Relaxed crystal structures

NaCo2In9 (P6/mmm), relaxed in r2SCAN:
{"group": "P6/mmm", "cell": {"a": 8.739, "c": 4.187}, "sites": [["Na", "1a", 0, 0, 0], ["Co", "2c", "1/3", "2/3", 0], ["In", "3f", 0.5, 0, 0], ["In", "6m", 0.2074, 0.4148, 0.5]]}

CaCo5 (P6/mmm), relaxed in r2SCAN:
{"group": "P6/mmm", "cell": {"a": 5.032, "c": 3.84}, "sites": [["Ca", "1a", 0, 0, 0], ["Co", "2c", "1/3", "2/3", 0], ["Co", "3g", 0.5, 0, 0.5]]}

ThMn2Co3 (P6/mmm), relaxed in r2SCAN:
{"group": "P6/mmm", "cell": {"a": 5.084, "c": 4.066}, "sites": [["Th", "1a", 0, 0, 0], ["Mn", "2c", "1/3", "2/3", 0], ["Co", "3g", 0.5, 0, 0.5]]}

YMnCo4 (P6/mmm), relaxed in r2SCAN:
{"group": "P6/mmm", "cell": {"a": 5.03, "c": 7.845}, "sites": [["Y", "1a", 0, 0, 0], ["Y", "1b", 0, 0, 0.5], ["Co", "2c", "1/3", "2/3", 0], ["Mn", "2d", "1/3", "2/3", 0.5], ["Co", "6i", 0.5, 0, 0.2418]]}

LuMnCo4 (P6/mmm), relaxed in r2SCAN:
{"group": "P6/mmm", "cell": {"a": 4.955, "c": 7.862}, "sites": [["Lu", "1a", 0, 0, 0], ["Lu", "1b", 0, 0, 0.5], ["Co", "2c", "1/3", "2/3", 0], ["Mn", "2d", "1/3", "2/3", 0.5], ["Co", "6i", 0.5, 0, 0.2427]]}

CaYCo10 (P6/mmm), relaxed in r2SCAN:
{"group": "P6/mmm", "cell": {"a": 5.006, "c": 7.711}, "sites": [["Y", "1a", 0, 0, 0], ["Ca", "1b", 0, 0, 0.5], ["Co", "2c", "1/3", "2/3", 0], ["Co", "2d", "1/3", "2/3", 0.5], ["Co", "6i", 0.5, 0, 0.25]]}

LuYMn2Co8 (P6/mmm), relaxed in r2SCAN:
{"group": "P6/mmm", "cell": {"a": 4.991, "c": 7.857}, "sites": [["Lu", "1a", 0, 0, 0], ["Y", "1b", 0, 0, 0.5], ["Co", "2c", "1/3", "2/3", 0], ["Mn", "2d", "1/3", "2/3", 0.5], ["Co", "6i", 0.5, 0, 0.2412]]}

LuMnCo4 (F-43m), relaxed in r2SCAN:
{"group": "F-43m", "cell": {"a": 6.871}, "sites": [["Lu", "4a", 0, 0, 0], ["Mn", "4c", 0.25, 0.25, 0.25], ["Co", "16e", 0.6244, 0.6244, 0.6244]]}

YMnCo4 (F-43m), relaxed in r2SCAN:
{"group": "F-43m", "cell": {"a": 6.945}, "sites": [["Y", "4a", 0, 0, 0], ["Mn", "4c", 0.25, 0.25, 0.25], ["Co", "16e", 0.6242, 0.6242, 0.6242]]}

LuMnCo4 (P63mc), relaxed in r2SCAN:
{"group": "P6_3mc", "cell": {"a": 4.854, "c": 7.935}, "sites": [["Lu", "2b", "1/3", "2/3", 0.0625], ["Mn", "2b", "1/3", "2/3", 0.4407], ["Co", "2a", 0, 0, -0.0049], ["Co", "6c", 0.8307, 0.1693, 0.2484]]}

YMnCo4 (P63mc), relaxed in r2SCAN:
{"group": "P6_3mc", "cell": {"a": 4.901, "c": 8.056}, "sites": [["Y", "2b", "1/3", "2/3", 0.0625], ["Mn", "2b", "1/3", "2/3", 0.4408], ["Co", "2a", 0, 0, -0.0057], ["Co", "6c", 0.8317, 0.1683, 0.2487]]}

YMnCo4 (P-6m2), relaxed in r2SCAN:
{"group": "P-6m2", "cell": {"a": 5.016, "c": 3.929}, "sites": [["Y", "1a", 0, 0, 0], ["Mn", "1c", "1/3", "2/3", 0], ["Co", "1e", "2/3", "1/3", 0], ["Co", "3k", 0.5028, 0.4972, 0.5]]}

YMnCo4 (P63/mmc), relaxed in r2SCAN:
{"group": "P6_3/mmc", "cell": {"a": 5.023, "c": 7.848}, "sites": [["Y", "2b", 0, 0, 0.25], ["Mn", "2c", "1/3", "2/3", 0.25], ["Co", "2d", "1/3", "2/3", 0.75], ["Co", "6g", 0.5, 0, 0]]}
